Relaxed surfaces of GeTa3 (Pm-3n)

Miller indices refer to the conventional cell with roughly a = 5.1 Å. A slab's termination, or an adsorbate's site, needn't be the most stable one. Unless it was free, the lattice is the bulk crystal's, which may come from another functional.

A (211) slab (10 Ge and 30 Ta atoms), relaxed in PBEsol:
40
Lattice="7.2372 0 0 0 8.8637 0 0 0 24.3014" pbc="T T F"
Ta 1.094 2.433 7.684
Ta 6.143 6.865 7.684
Ta 5.62 3.371 8.009
Ta 1.617 7.803 8.009
Ge 3.655 1.417 8.098
Ge 3.583 5.849 8.098
Ta 6.533 0.738 8.58
Ta 0.704 5.17 8.58
Ta 2.664 3.692 9.577
Ta 4.573 8.124 9.577
Ta 1.795 0.677 9.986
Ta 5.442 5.109 9.986
Ge 0.03 2.927 10.181
Ge 7.207 7.358 10.181
Ta 4.574 2.275 10.588
Ta 2.663 6.706 10.588
Ta 6.318 0.707 11.611
Ta 0.919 5.139 11.611
Ge 3.619 0 12.151
Ta 1.885 2.216 12.151
Ge 3.619 4.432 12.151
Ta 5.352 6.648 12.151
Ta 6.318 3.725 12.69
Ta 0.919 8.157 12.69
Ta 4.574 2.157 13.713
Ta 2.663 6.589 13.713
Ge 0.03 1.505 14.12
Ge 7.207 5.937 14.12
Ta 1.795 3.755 14.316
Ta 5.442 8.186 14.316
Ta 2.664 0.74 14.725
Ta 4.573 5.171 14.725
Ta 6.533 3.694 15.721
Ta 0.704 8.126 15.721
Ge 3.655 3.015 16.203
Ge 3.583 7.447 16.203
Ta 5.62 1.06 16.293
Ta 1.617 5.492 16.293
Ta 1.094 1.999 16.618
Ta 6.143 6.431 16.618

A (110) slab (6 Ge and 18 Ta atoms), relaxed in PBEsol with the first 8 atoms held:
24
Lattice="5.1175 0 0 0 7.2372 0 0 0 24.8511" pbc="T T F"
Ge 2.559 0 11.069
Ge 0 3.619 11.069
Ta 2.559 4.523 11.973
Ta 0 6.333 11.973
Ta 1.279 1.809 12.878
Ta 3.838 1.809 12.878
Ta 0 4.523 13.783
Ta 2.559 6.333 13.783
Ge 0 0.138 7.707
Ge 2.559 3.481 7.707
Ta 2.559 0.746 8.33
Ta 0 2.873 8.33
Ta 1.279 5.428 9.247
Ta 3.838 5.428 9.247
Ta 0 1.015 10.218
Ta 2.559 2.603 10.218
Ge 0 0.027 14.597
Ge 2.559 3.591 14.597
Ta 2.559 0.952 15.756
Ta 0 2.667 15.756
Ta 1.279 5.428 16.321
Ta 3.838 5.428 16.321
Ta 0 0.576 17.235
Ta 2.559 3.043 17.235

A (100) slab (12 Ge and 36 Ta atoms), relaxed in PBEsol:
48
Lattice="7.2372 0 0 0 7.2372 0 0 0 30.2524" pbc="T T F"
Ta 1.809 1.809 7.574
Ge 3.623 3.623 8.729
Ge 7.233 7.233 8.729
Ta 4.462 0.93 8.889
Ta 6.394 2.689 8.889
Ta 0.93 4.462 8.889
Ta 2.689 6.394 8.889
Ta 5.428 5.428 9.73
Ta 1.809 1.809 10.034
Ta 6.322 0.901 11.298
Ta 4.533 2.718 11.298
Ta 2.718 4.533 11.298
Ta 0.901 6.322 11.298
Ge 7.23 3.626 11.372
Ge 3.626 7.23 11.372
Ta 5.428 5.428 12.491
Ta 1.809 1.809 12.604
Ta 4.529 0.9 13.849
Ta 6.327 2.719 13.849
Ge 3.624 3.624 13.844
Ta 0.9 4.529 13.849
Ta 2.719 6.327 13.849
Ge 7.232 7.232 13.844
Ta 5.428 5.428 15.081
Ta 1.809 1.809 15.171
Ge 3.613 0.005 16.409
Ta 6.337 0.91 16.404
Ta 4.518 2.708 16.404
Ge 0.005 3.613 16.409
Ta 2.708 4.518 16.404
Ta 0.91 6.337 16.404
Ta 5.428 5.428 17.649
Ta 1.809 1.809 17.761
Ge 0.007 0.007 18.88
Ge 3.611 3.611 18.88
Ta 4.519 0.915 18.954
Ta 6.337 2.704 18.954
Ta 0.915 4.519 18.954
Ta 2.704 6.337 18.954
Ta 5.428 5.428 20.219
Ta 1.809 1.809 20.523
Ta 6.308 0.844 21.363
Ta 4.548 2.775 21.363
Ta 2.775 4.548 21.363
Ta 0.844 6.308 21.363
Ge 3.614 0.004 21.523
Ge 0.004 3.614 21.523
Ta 5.428 5.428 22.678

A (221) slab (24 Ge and 72 Ta atoms), relaxed in PBEsol:
96
Lattice="11.443 0 0 -4.5772 13.7316 0 0 0 25.1349" pbc="T T F"
Ta 4.141 13.402 7.634
Ge 11.399 0.072 7.679
Ta 6.47 6.481 7.673
Ta 5.412 3.956 8.127
Ta 3.139 10.835 8.105
Ta 10.308 2.664 8.373
Ta 3.772 6.218 8.366
Ta 8.036 9.648 8.444
Ta 1.44 13.076 8.361
Ge 1.138 4.086 8.51
Ge -1.106 11.024 8.487
Ta 7.889 4.456 8.901
Ta 5.623 11.394 8.852
Ta 1.789 1.365 9.123
Ta 7.598 1.499 9.145
Ta 5.373 8.35 9.134
Ta -0.469 8.222 9.196
Ge 4.549 1.55 9.307
Ge 2.293 8.428 9.28
Ta -3.451 12.194 9.599
Ta -1.166 5.275 9.658
Ta 8.032 7.479 9.903
Ta 10.265 0.666 10.04
Ta 3.413 4.15 9.977
Ta 1.15 11.002 9.971
Ge 5.763 5.743 10.196
Ge 3.482 12.623 10.164
Ta 1.1 6.137 10.449
Ta -1.167 12.993 10.474
Ta 6.306 3.08 10.831
Ta -1.708 9.78 10.841
Ta 4.046 9.949 10.801
Ta 0.573 2.925 10.88
Ge 6.902 9.925 10.948
Ge 9.174 3.068 10.967
Ta 3.445 6.853 11.259
Ta 1.161 13.717 11.256
Ge 1.161 0.364 11.746
Ta 3.376 2.141 11.731
Ta 8.062 5.547 11.711
Ta 1.082 8.995 11.711
Ta 5.776 12.392 11.713
Ge -1.134 7.226 11.785
Ta 7.982 0.808 12.162
Ta 5.709 7.678 12.151
Ta -0.536 4.607 12.543
Ta -2.804 11.476 12.521
Ta 5.092 4.544 12.614
Ge 2.275 4.584 12.574
Ge 0.014 11.436 12.561
Ta 2.825 11.413 12.592
Ta 10.327 1.481 12.973
Ta 8.023 8.342 12.984
Ge 3.422 8.794 13.35
Ta 3.49 0.148 13.404
Ge 5.705 1.925 13.389
Ta 7.955 3.628 13.422
Ta 1.207 7.025 13.424
Ta 5.67 10.473 13.424
Ta 1.128 2.303 13.879
Ta -1.156 9.167 13.876
Ge 6.829 6.095 14.186
Ge 4.558 12.952 14.168
Ta -1.757 6.071 14.333
Ta 3.996 6.24 14.294
Ta -4.017 12.94 14.304
Ta 1.716 13.095 14.255
Ta 3.456 3.028 14.661
Ta 1.189 9.883 14.686
Ge 7.968 10.277 14.939
Ge 10.249 3.397 14.971
Ta 8.044 1.623 15.095
Ta 1.138 5.018 15.164
Ta 5.699 8.541 15.232
Ta -1.125 11.871 15.158
Ta 5.739 3.826 15.536
Ta 3.455 10.745 15.477
Ge 2.317 0.739 15.828
Ge -0.005 7.592 15.855
Ta 2.757 7.798 15.939
Ta 10.711 0.79 15.99
Ta 5.076 0.923 16.012
Ta 8.359 7.671 16.001
Ta 5.843 11.564 16.234
Ta 8.109 4.626 16.283
Ge 3.395 4.996 16.648
Ge 1.15 11.935 16.625
Ta 5.696 6.372 16.691
Ta 0.848 2.945 16.774
Ta -1.483 9.803 16.769
Ta 3.424 13.356 16.762
Ta -0.85 5.186 17.03
Ta -3.123 12.064 17.008
Ge 6.91 2.217 17.456
Ta 9.59 2.618 17.501
Ta 7.262 9.539 17.462

A (210) slab (20 Ge and 60 Ta atoms), relaxed in PBEsol with the first 30 atoms held:
80
Lattice="10.2349 0 0 0 11.443 0 0 0 26.343" pbc="T T F"
Ge 0 9.154 11.455
Ge 5.117 9.154 11.455
Ta 0 2.289 12.027
Ta 5.117 2.289 12.027
Ge 2.559 1.144 12.599
Ge 7.676 1.144 12.599
Ta 2.559 4.005 12.599
Ta 7.676 4.005 12.599
Ta 1.279 6.866 12.599
Ta 3.838 6.866 12.599
Ta 6.397 6.866 12.599
Ta 8.956 6.866 12.599
Ta 2.559 9.727 12.599
Ta 7.676 9.727 12.599
Ta 0 0 13.171
Ta 5.117 0 13.171
Ge 0 4.577 13.744
Ge 5.117 4.577 13.744
Ta 0 9.154 14.316
Ta 5.117 9.154 14.316
Ta 1.279 2.289 14.888
Ta 3.838 2.289 14.888
Ta 6.397 2.289 14.888
Ta 8.956 2.289 14.888
Ta 2.559 5.149 14.888
Ta 7.676 5.149 14.888
Ge 2.559 8.01 14.888
Ge 7.676 8.01 14.888
Ta 2.559 10.871 14.888
Ta 7.676 10.871 14.888
Ta 0 0.187 7.596
Ta 2.434 1.602 8.072
Ta 7.801 1.602 8.072
Ta 2.488 7.139 8.052
Ta 7.746 7.139 8.052
Ge 2.485 10.283 8.067
Ge 7.75 10.283 8.067
Ta 1.334 4.502 8.19
Ta 8.901 4.502 8.19
Ta 3.791 4.561 8.22
Ta 6.444 4.561 8.22
Ta 0 9.286 8.739
Ta 5.117 9.455 8.698
Ge 5.117 2.266 9.193
Ge 0 2.264 9.29
Ta 0 6.842 9.573
Ta 5.117 6.946 9.588
Ta 2.598 8.547 10.214
Ta 7.637 8.547 10.214
Ta 1.274 0.009 10.334
Ta 3.844 0.019 10.315
Ta 6.39 0.019 10.315
Ta 8.961 0.009 10.334
Ta 2.553 2.876 10.259
Ta 7.681 2.876 10.259
Ge 2.559 5.742 10.405
Ge 7.676 5.742 10.405
Ta 0 4.586 10.89
Ta 5.117 4.596 10.855
Ta 0 6.812 15.384
Ta 5.117 6.799 15.365
Ge 5.117 0.008 15.881
Ge 0 11.422 15.927
Ta 0 4.563 16.632
Ta 5.117 4.587 16.611
Ta 1.288 9.145 17.049
Ta 8.947 9.145 17.049
Ta 3.829 9.216 17.049
Ta 6.406 9.216 17.049
Ge 2.553 3.455 17.14
Ge 7.682 3.455 17.14
Ta 2.724 0.623 17.247
Ta 7.51 0.623 17.247
Ta 2.559 6.506 17.227
Ta 7.676 6.506 17.227
Ta 0 2.117 17.468
Ta 5.117 2.116 17.6
Ge 5.117 6.951 18.045
Ge 0 6.953 18.07
Ta 5.117 11.153 18.568

A (210) slab (20 Ge and 60 Ta atoms), relaxed in PBEsol:
80
Lattice="5.1175 0 0 0 22.8859 0 0 0 26.343" pbc="T T F"
Ge 0 22.767 7.709
Ta 0 16.255 8.231
Ta 0 4.769 8.262
Ta 2.559 0.305 8.536
Ge 2.559 3.428 8.612
Ta 2.559 6.244 8.597
Ta 2.559 11.689 8.573
Ge 2.559 14.949 8.565
Ta 2.559 17.745 8.593
Ta 1.327 9.072 8.769
Ta 3.79 9.072 8.769
Ta 1.315 20.584 8.786
Ta 3.802 20.584 8.786
Ta 0 2.289 9.129
Ta 0 13.879 9.239
Ge 0 6.857 9.906
Ge 0 18.32 9.91
Ta 0 11.407 10.076
Ta 0 0.038 10.398
Ta 2.559 13.122 10.708
Ta 2.559 1.684 10.792
Ta 1.277 4.566 10.877
Ta 3.84 4.566 10.877
Ta 2.559 7.423 10.89
Ge 2.559 10.293 10.946
Ta 1.274 16.024 10.874
Ta 3.843 16.024 10.874
Ta 2.559 18.908 10.908
Ge 2.559 21.766 10.988
Ta 0 9.17 11.467
Ta 0 20.603 11.521
Ge 0 2.3 12.024
Ge 0 13.694 11.985
Ta 0 6.88 12.653
Ta 0 18.328 12.668
Ta 2.559 2.872 13.119
Ta 1.279 11.421 13.141
Ta 3.838 11.421 13.141
Ta 2.559 14.327 13.059
Ta 1.279 0.022 13.202
Ta 3.838 0.022 13.202
Ge 2.559 5.721 13.171
Ta 2.559 8.571 13.224
Ge 2.559 17.164 13.171
Ta 2.559 20.002 13.284
Ta 0 4.563 13.69
Ta 0 16.001 13.675
Ge 0 9.143 14.319
Ge 0 20.635 14.358
Ta 0 13.726 14.822
Ta 0 2.273 14.876
Ge 2.559 1.15 15.397
Ge 2.559 12.563 15.355
Ta 2.559 15.421 15.435
Ta 2.559 4.02 15.453
Ta 1.277 6.877 15.466
Ta 3.84 6.877 15.466
Ta 1.274 18.305 15.469
Ta 3.843 18.305 15.469
Ta 2.559 9.759 15.551
Ta 2.559 21.207 15.635
Ta 0 11.405 15.945
Ta 0 0.036 16.267
Ge 0 4.586 16.437
Ge 0 16.009 16.433
Ta 0 20.45 17.104
Ta 0 9.154 17.214
Ta 1.327 2.371 17.574
Ta 3.79 2.371 17.574
Ta 1.315 13.745 17.557
Ta 3.802 13.745 17.557
Ta 2.559 5.199 17.746
Ge 2.559 8.015 17.731
Ta 2.559 11.138 17.807
Ta 2.559 16.584 17.75
Ge 2.559 19.38 17.778
Ta 2.559 22.64 17.77
Ta 0 6.674 18.081
Ta 0 18.074 18.112
Ge 0 11.562 18.634

A (311) slab (28 Ge and 84 Ta atoms), relaxed in PBEsol with the first 42 atoms held:
112
Lattice="12.5352 0 0 -4.1784 13.8581 0 0 0 25.7008" pbc="T T F"
Ge 6.268 1.89 10.922
Ge 4.178 8.819 10.922
Ta 8.879 0.787 11.307
Ta 12.013 0.787 11.307
Ta 4.178 5.984 11.307
Ta 6.79 7.716 11.307
Ta 9.924 7.716 11.307
Ta 2.089 12.913 11.307
Ge 10.446 3.15 11.693
Ge 8.357 10.079 11.693
Ta 4.178 0.315 12.079
Ta -0.522 5.512 12.079
Ta 8.879 5.512 12.079
Ta 2.089 7.244 12.079
Ta -2.611 12.441 12.079
Ta 6.79 12.441 12.079
Ge 2.089 4.409 12.465
Ge 0 11.338 12.465
Ta 2.089 1.575 12.85
Ta 4.701 3.307 12.85
Ta 7.834 3.307 12.85
Ta 0 8.504 12.85
Ta 2.611 10.236 12.85
Ta 5.745 10.236 12.85
Ge 6.268 5.669 13.236
Ge 4.178 12.598 13.236
Ta 6.79 1.102 13.622
Ta 9.924 1.102 13.622
Ta 0 2.835 13.622
Ta 4.701 8.031 13.622
Ta 7.834 8.031 13.622
Ta -2.089 9.764 13.622
Ge 0 0 14.008
Ge -2.089 6.929 14.008
Ta 10.446 4.094 14.393
Ta 0.522 5.827 14.393
Ta 3.656 5.827 14.393
Ta 8.357 11.024 14.393
Ta -1.567 12.756 14.393
Ta 1.567 12.756 14.393
Ge 4.178 1.26 14.779
Ge 2.089 8.189 14.779
Ta 7.717 11.283 7.621
Ta 0.25 6.44 7.748
Ta -1.886 13.342 7.756
Ge -2.187 10.553 7.88
Ge -0.034 3.635 7.963
Ta 2.392 2.376 8.187
Ta 0.315 9.332 8.204
Ta 0.113 0.788 8.408
Ta -1.955 7.734 8.386
Ta 3.833 9.845 8.443
Ta 5.898 2.921 8.458
Ge 4.136 5.1 8.69
Ge 2.053 12.004 8.685
Ta 7.57 0.609 8.953
Ta 4.668 0.651 9.04
Ta 5.507 7.534 8.961
Ta 10.47 2.124 9.117
Ta 2.579 7.583 9.054
Ta 8.398 9.043 9.115
Ge 8.367 6.265 9.42
Ge 6.252 13.195 9.399
Ta 10.914 5.137 9.573
Ta -3.65 12.113 9.694
Ta 1.566 5.236 9.806
Ta 6.291 10.356 9.815
Ta -0.498 12.159 9.779
Ta 8.373 3.394 9.867
Ge 2.12 0.624 10.269
Ge 0.003 7.524 10.265
Ta 3.651 2.981 10.422
Ta 1.561 9.9 10.436
Ta -1.52 9.884 10.526
Ta 0.576 2.959 10.569
Ta 6.28 4.735 10.556
Ta 4.192 11.678 10.567
Ta 2.592 3.621 15.145
Ta 0.5 10.57 15.134
Ta 6.243 12.224 15.127
Ta 8.336 5.301 15.179
Ta 5.748 3.608 15.278
Ta 3.678 10.546 15.266
Ge 8.373 2.487 15.436
Ge 6.245 9.429 15.429
Ta 1.588 1.35 15.84
Ta 6.224 6.639 15.916
Ta -0.524 8.305 15.875
Ta 4.16 13.567 15.899
Ta 8.884 8.336 16.012
Ta 11.046 1.395 16.129
Ge 0.014 3.74 16.283
Ge -2.056 10.692 16.296
Ta 6.199 1.11 16.647
Ta -1.551 6.036 16.577
Ta -3.629 12.99 16.587
Ta 1.69 6.394 16.746
Ta 4.101 8.044 16.661
Ta -0.38 13.322 16.745
Ge 4.177 5.105 17.017
Ge 2.098 12.03 17.01
Ta 3.915 2.315 17.246
Ta 9.889 3.743 17.319
Ta 1.81 9.246 17.255
Ta 7.828 10.674 17.289
Ta 7.126 3.832 17.495
Ta 5.039 10.728 17.515
Ge 6.37 13.12 17.733
Ge 8.532 6.232 17.826
Ta 6.722 8.388 17.945
Ta 8.771 1.445 17.951
Ta -2.191 8.283 18.072
